Relaxed structures: P63/mmc WSe2(0001) on P312 SrGeTeO6(0001)

9 cells of WSe2(0001) on 4 of SrGeTeO6(0001), with [1-210] along [11-20]; the film is strained by +2.4% and +2.4% in the plane and −0.8% along its normal. The learned potential PET-MAD placed the film on the substrate, for up to three pairs of terminations. DFT then relaxed up to 6 Å on each side of the interface, with the rest of the substrate held and the rest of the film rigid, and the same atoms of each slab alone.

The strained slab of P63/mmc WSe2(0001) alone (72 Se and 36 W atoms), relaxed in r2SCAN+rVV10:
108
Lattice="-10.1345 0 0 5.0672 -8.7767 0 0 0 36" pbc="T T F"
Se -3.043 -6.52 6.506
Se 0.335 -6.52 6.506
Se 3.713 -6.52 6.506
Se -4.732 -3.595 6.506
Se -1.354 -3.595 6.506
Se 2.024 -3.595 6.506
Se -6.421 -0.669 6.506
Se -3.044 -0.669 6.506
Se 0.335 -0.669 6.506
W -4.733 -7.496 8.144
W -1.355 -7.495 8.144
W 2.023 -7.496 8.144
W -6.422 -4.57 8.144
W -3.044 -4.57 8.144
W 0.334 -4.57 8.144
W -8.111 -1.644 8.145
W -4.733 -1.645 8.144
W -1.355 -1.644 8.144
Se -3.044 -6.521 9.78
Se 0.334 -6.521 9.78
Se 3.712 -6.521 9.78
Se -4.733 -3.595 9.78
Se -1.354 -3.595 9.78
Se 2.023 -3.595 9.78
Se -6.423 -0.67 9.78
Se -3.044 -0.67 9.78
Se 0.334 -0.67 9.78
Se -4.74 -7.514 13.111
Se -1.362 -7.514 13.111
Se 2.017 -7.514 13.111
Se -6.429 -4.588 13.111
Se -3.051 -4.588 13.111
Se 0.328 -4.588 13.111
Se -8.118 -1.663 13.111
Se -4.74 -1.663 13.111
Se -1.362 -1.663 13.111
W -3.05 -6.538 14.753
W 0.328 -6.538 14.753
W 3.706 -6.538 14.753
W -4.74 -3.613 14.753
W -1.361 -3.613 14.753
W 2.017 -3.613 14.753
W -6.429 -0.687 14.753
W -3.05 -0.687 14.753
W 0.328 -0.687 14.753
Se -4.741 -7.514 16.394
Se -1.363 -7.514 16.394
Se 2.015 -7.514 16.394
Se -6.43 -4.589 16.394
Se -3.052 -4.589 16.394
Se 0.326 -4.589 16.394
Se -8.119 -1.663 16.394
Se -4.741 -1.663 16.394
Se -1.363 -1.663 16.394
Se -3.051 -6.541 19.604
Se 0.327 -6.541 19.604
Se 3.705 -6.541 19.604
Se -4.74 -3.615 19.604
Se -1.362 -3.615 19.604
Se 2.016 -3.615 19.604
Se -6.429 -0.69 19.604
Se -3.051 -0.69 19.604
Se 0.327 -0.69 19.604
W -4.74 -7.516 21.243
W -1.362 -7.516 21.243
W 2.016 -7.516 21.243
W -6.429 -4.591 21.243
W -3.051 -4.591 21.243
W 0.327 -4.591 21.243
W -8.118 -1.665 21.243
W -4.74 -1.665 21.243
W -1.362 -1.665 21.243
Se -3.05 -6.541 22.883
Se 0.328 -6.541 22.883
Se 3.707 -6.541 22.883
Se -4.739 -3.616 22.883
Se -1.361 -3.616 22.883
Se 2.018 -3.616 22.883
Se -6.428 -0.69 22.883
Se -3.05 -0.69 22.883
Se 0.328 -0.69 22.883
Se -4.746 -7.506 26.222
Se -1.367 -7.506 26.222
Se 2.011 -7.506 26.222
Se -6.435 -4.58 26.222
Se -3.056 -4.58 26.222
Se 0.322 -4.58 26.222
Se -8.124 -1.655 26.222
Se -4.746 -1.655 26.222
Se -1.367 -1.655 26.222
W -3.057 -6.531 27.856
W 0.321 -6.531 27.856
W 3.699 -6.531 27.856
W -4.746 -3.605 27.856
W -1.368 -3.605 27.856
W 2.01 -3.605 27.856
W -6.435 -0.679 27.856
W -3.057 -0.679 27.856
W 0.321 -0.679 27.856
Se -4.746 -7.505 29.494
Se -1.368 -7.505 29.494
Se 2.011 -7.505 29.494
Se -6.435 -4.579 29.494
Se -3.057 -4.579 29.494
Se 0.321 -4.579 29.494
Se -8.124 -1.653 29.494
Se -4.746 -1.653 29.494
Se -1.368 -1.653 29.494
